Relaxed structures: P63/mmc GaS(0001) on F-43m BP(110)

5 cells of GaS(0001) on 4 of BP(110), with [1-100] along [1-10]; the film is strained by +3.3% and +1.2% in the plane and −1.1% along its normal. The learned potential PET-MAD placed the film on the substrate, for up to three pairs of terminations. DFT then relaxed up to 6 Å on each side of the interface, with the rest of the substrate held and the rest of the film rigid, and the same atoms of each slab alone.

The interface (56 B, 30 Ga, 56 P and 30 S atoms), relaxed in r2SCAN+rVV10:
172
Lattice="-6.4021 0 0 -3.201 -9.0539 0 0 0 57.6" pbc="T T F"
P -6.402 -7.967 6.756
P -3.201 -7.967 6.756
P -6.402 -3.44 6.756
P -3.201 -3.44 6.756
B -8.002 -7.024 7.226
B -4.801 -7.024 7.226
B -4.801 -2.498 7.226
B -1.599 -2.498 7.226
B -6.402 -9.05 8.474
B -3.201 -9.05 8.474
P -8.002 -5.627 8.497
P -4.801 -5.627 8.497
B -6.402 -4.523 8.474
B -3.201 -4.523 8.474
P -4.801 -1.1 8.497
P -1.6 -1.1 8.497
P -6.401 -7.926 10.094
P -3.2 -7.926 10.094
B -8.002 -6.792 10.107
B -4.801 -6.792 10.107
P -6.401 -3.399 10.094
P -3.2 -3.399 10.094
B -4.801 -2.265 10.107
B -1.599 -2.265 10.107
P -8.003 -5.659 11.701
P -4.802 -5.659 11.701
B -6.402 -4.527 11.701
B -3.201 -4.527 11.701
P -4.802 -1.132 11.701
P -1.601 -1.132 11.701
B -3.201 0 11.701
B 0 0 11.701
P -6.402 -7.922 13.301
P -3.201 -7.922 13.301
B -8.003 -6.79 13.301
B -4.802 -6.79 13.301
P -6.402 -3.395 13.301
P -3.201 -3.395 13.301
B -4.802 -2.264 13.301
B -1.601 -2.264 13.301
P -8.003 -5.659 14.902
P -4.802 -5.659 14.902
B -6.402 -4.527 14.902
B -3.201 -4.527 14.902
P -4.802 -1.132 14.902
P -1.601 -1.132 14.902
B -3.201 0 14.902
B 0 0 14.902
P -6.402 -7.922 16.502
P -3.201 -7.922 16.502
B -8.003 -6.79 16.502
B -4.802 -6.79 16.502
P -6.402 -3.395 16.502
P -3.201 -3.395 16.502
B -4.802 -2.264 16.502
B -1.601 -2.264 16.502
P -8.003 -5.659 18.103
P -4.802 -5.659 18.103
B -6.402 -4.527 18.103
B -3.201 -4.527 18.103
P -4.802 -1.132 18.103
P -1.601 -1.132 18.103
B -3.201 0 18.103
B 0 0 18.103
P -6.402 -7.922 19.703
P -3.201 -7.922 19.703
B -8.003 -6.79 19.703
B -4.802 -6.79 19.703
P -6.402 -3.395 19.703
P -3.201 -3.395 19.703
B -4.802 -2.264 19.703
B -1.601 -2.264 19.703
P -8.003 -5.659 21.304
P -4.802 -5.659 21.304
B -6.402 -4.527 21.304
B -3.201 -4.527 21.304
P -4.802 -1.132 21.304
P -1.601 -1.132 21.304
B -3.201 0 21.304
B 0 0 21.304
P -6.403 -7.919 22.905
P -3.202 -7.919 22.905
B -8.003 -6.787 22.907
B -4.802 -6.787 22.907
P -6.403 -3.392 22.905
P -3.202 -3.393 22.906
B -4.802 -2.261 22.906
B -1.601 -2.261 22.906
P -8.004 -5.66 24.515
P -4.802 -5.66 24.516
B -6.403 -4.532 24.499
B -3.202 -4.532 24.5
P -4.802 -1.133 24.515
P -1.602 -1.133 24.515
B -6.403 -0.005 24.498
B -3.202 -0.004 24.5
P -6.403 -7.897 26.117
P -3.202 -7.898 26.115
B -8.004 -6.793 26.119
B -4.802 -6.793 26.12
P -6.403 -3.368 26.114
P -3.202 -3.371 26.119
B -4.802 -2.265 26.119
B -1.602 -2.266 26.119
B -6.402 -4.774 27.378
B -3.201 -4.779 27.384
B -6.402 -0.251 27.38
B -3.201 -0.248 27.384
P -8 -5.725 27.849
P -4.805 -5.726 27.849
P -1.601 -1.199 27.849
P -4.801 -1.199 27.851
S -6.406 -8.38 30.985
S -3.201 -6.577 31.027
S -6.406 -4.746 31.017
S -3.204 -2.958 30.994
S -6.402 -1.128 31.046
Ga -5.327 -6.572 32.035
Ga -2.128 -4.756 32.05
Ga -2.135 -1.139 32.036
Ga -8.515 -8.374 32.06
Ga -5.315 -2.946 32.051
Ga -8.522 -8.379 34.493
Ga -5.33 -6.57 34.48
Ga -2.125 -4.758 34.488
Ga -5.324 -2.947 34.488
Ga -2.131 -1.137 34.481
S -6.405 -8.38 35.519
S -3.204 -6.569 35.519
S -6.405 -4.758 35.519
S -3.204 -2.947 35.519
S -6.405 -1.137 35.519
S -8.521 -8.368 38.652
S -5.32 -6.558 38.652
S -2.119 -4.747 38.652
S -5.32 -2.936 38.652
S -2.119 -1.125 38.652
Ga -6.397 -8.368 39.691
Ga -3.196 -6.557 39.691
Ga -6.397 -4.746 39.691
Ga -3.196 -2.936 39.691
Ga -6.397 -1.125 39.691
Ga -6.398 -8.367 42.131
Ga -3.197 -6.557 42.131
Ga -6.398 -4.746 42.131
Ga -3.197 -2.935 42.131
Ga -6.398 -1.124 42.131
S -8.52 -8.367 43.17
S -5.319 -6.556 43.17
S -2.118 -4.745 43.17
S -5.319 -2.934 43.17
S -2.118 -1.124 43.17
S -6.402 -8.374 46.306
S -3.201 -6.564 46.306
S -6.402 -4.753 46.306
S -3.201 -2.942 46.306
S -6.402 -1.131 46.306
Ga -8.525 -8.376 47.344
Ga -5.324 -6.565 47.344
Ga -2.123 -4.754 47.344
Ga -5.324 -2.943 47.344
Ga -2.123 -1.133 47.344
Ga -8.531 -8.376 49.791
Ga -5.33 -6.565 49.791
Ga -2.129 -4.754 49.791
Ga -5.33 -2.943 49.791
Ga -2.129 -1.133 49.791
S -6.407 -8.375 50.837
S -3.206 -6.564 50.837
S -6.407 -4.753 50.837
S -3.206 -2.942 50.837
S -6.407 -1.132 50.837

The strained slab of P63/mmc GaS(0001) alone (30 Ga and 30 S atoms), relaxed in r2SCAN+rVV10:
60
Lattice="-6.4021 0 0 -3.201 -9.0539 0 0 0 33.6" pbc="T T F"
S -6.404 -8.38 6.895
S -3.204 -6.57 6.896
S -6.406 -4.759 6.896
S -3.205 -2.947 6.896
S -6.404 -1.136 6.896
Ga -8.527 -8.38 7.931
Ga -5.327 -6.57 7.931
Ga -2.127 -4.759 7.931
Ga -5.328 -2.948 7.931
Ga -2.126 -1.137 7.931
Ga -8.525 -8.379 10.373
Ga -5.324 -6.568 10.372
Ga -2.123 -4.757 10.373
Ga -5.324 -2.947 10.373
Ga -2.123 -1.136 10.372
S -6.402 -8.379 11.408
S -3.201 -6.568 11.408
S -6.402 -4.757 11.408
S -3.201 -2.946 11.408
S -6.402 -1.136 11.408
S -8.518 -8.367 14.54
S -5.317 -6.557 14.54
S -2.116 -4.746 14.54
S -5.317 -2.935 14.54
S -2.116 -1.124 14.54
Ga -6.395 -8.367 15.58
Ga -3.194 -6.556 15.58
Ga -6.395 -4.745 15.58
Ga -3.194 -2.935 15.58
Ga -6.395 -1.124 15.58
Ga -6.395 -8.367 18.02
Ga -3.194 -6.556 18.02
Ga -6.395 -4.745 18.02
Ga -3.194 -2.934 18.02
Ga -6.395 -1.123 18.02
S -8.518 -8.366 19.059
S -5.317 -6.555 19.059
S -2.116 -4.744 19.059
S -5.317 -2.933 19.059
S -2.116 -1.123 19.059
S -6.4 -8.373 22.194
S -3.199 -6.563 22.194
S -6.4 -4.752 22.194
S -3.199 -2.941 22.194
S -6.4 -1.13 22.194
Ga -8.522 -8.375 23.233
Ga -5.321 -6.564 23.233
Ga -2.12 -4.753 23.233
Ga -5.321 -2.942 23.233
Ga -2.12 -1.132 23.233
Ga -8.529 -8.375 25.679
Ga -5.328 -6.564 25.679
Ga -2.127 -4.753 25.679
Ga -5.328 -2.942 25.679
Ga -2.127 -1.132 25.679
S -6.404 -8.374 26.725
S -3.203 -6.563 26.725
S -6.404 -4.752 26.725
S -3.203 -2.942 26.725
S -6.404 -1.131 26.725
